Relaxed structures: Fm-3m KBr(100) on F-43m ErAuSn(100)

2 cells of KBr(100) on 2 of ErAuSn(100), with [010] along [001]; the film is strained by +1.1% and +1.1% in the plane and +0.0% along its normal. The learned potential PET-MAD placed the film on the substrate, for up to three pairs of terminations. DFT then relaxed up to 6 Å on each side of the interface, with the rest of the substrate held and the rest of the film rigid, and the same atoms of each slab alone.

The interface (14 Au, 12 Br, 14 Er, 12 K and 14 Sn atoms), relaxed in r2SCAN+rVV10:
66
Lattice="4.6795 4.6795 0 -4.6795 4.6795 0 0 0 56" pbc="T T F"
Au -2.339 4.676 7.471
Sn 2.337 2.419 8.691
Sn 2.335 6.942 8.693
Er 0.199 4.683 8.787
Er 4.473 4.684 8.78
Au -0.002 2.341 10.443
Au -0.001 7.025 10.444
Er -2.34 2.343 12.123
Sn 0.012 4.68 12.131
Sn 4.667 4.68 12.131
Er -2.34 7.017 12.122
Au -2.34 4.679 13.813
Au 2.34 4.679 13.813
Er 0 0 15.467
Sn -2.34 2.34 15.467
Sn 2.34 2.34 15.467
Er 0 4.679 15.467
Au 0 2.34 17.122
Au 0 7.019 17.122
Sn 0 0 18.776
Er -2.34 2.34 18.776
Er 2.34 2.34 18.776
Sn 0 4.679 18.776
Au -2.34 4.679 20.43
Au 2.34 4.679 20.43
Er 0 0 22.085
Sn -2.34 2.34 22.085
Sn 2.34 2.34 22.085
Er 0 4.679 22.085
Au 0 2.34 23.739
Au 0 7.019 23.739
Er -2.337 2.341 25.39
Er 2.338 2.341 25.39
Sn 0.001 4.686 25.404
Sn 0.001 9.355 25.404
Au -2.339 4.682 27.036
Au 2.341 4.681 27.036
Sn -2.225 7.022 28.677
Sn 2.227 7.022 28.677
Er 0.002 4.929 28.753
Er 0.001 9.116 28.753
Au 0.001 2.344 29.778
Br 0.005 4.758 31.961
Br 0.004 9.3 31.961
K -2.31 7.029 32.141
K 2.319 7.031 32.142
K 0.016 0.037 35.325
K 0.017 4.726 35.326
Br -2.316 2.382 35.378
Br 2.349 2.381 35.378
Br 0.022 0.049 38.619
K -2.317 2.389 38.619
K 2.362 2.389 38.619
Br 0.022 4.728 38.619
K 0.022 0.049 41.893
Br -2.317 2.389 41.893
Br 2.362 2.389 41.893
K 0.022 4.728 41.893
Br 0.017 0.048 45.161
K -2.306 2.397 45.173
K 2.374 2.397 45.173
Br 0.017 4.727 45.161
K 0.023 0.049 48.423
Br -2.317 2.386 48.441
Br 2.362 2.386 48.441
K 0.023 4.728 48.423

The strained slab of Fm-3m KBr(100) alone (12 Br and 12 K atoms), relaxed in r2SCAN+rVV10:
24
Lattice="4.6795 4.6795 0 -4.6795 4.6795 0 0 0 30.24" pbc="T T F"
Br 0.029 0.07 6.935
Br 0.03 4.737 6.937
K -2.315 2.4 6.965
K 2.376 2.398 6.963
K 0.036 0.069 10.203
Br -2.307 2.408 10.221
Br 2.376 2.408 10.22
K 0.037 4.745 10.204
Br 0.035 0.066 13.484
K -2.305 2.405 13.484
K 2.375 2.405 13.484
Br 0.035 4.745 13.484
K 0.035 0.066 16.757
Br -2.305 2.405 16.757
Br 2.375 2.405 16.757
K 0.035 4.745 16.757
Br 0.03 0.064 20.026
K -2.293 2.413 20.038
K 2.386 2.413 20.038
Br 0.03 4.744 20.026
K 0.036 0.065 23.288
Br -2.305 2.403 23.305
Br 2.375 2.403 23.305
K 0.036 4.745 23.288
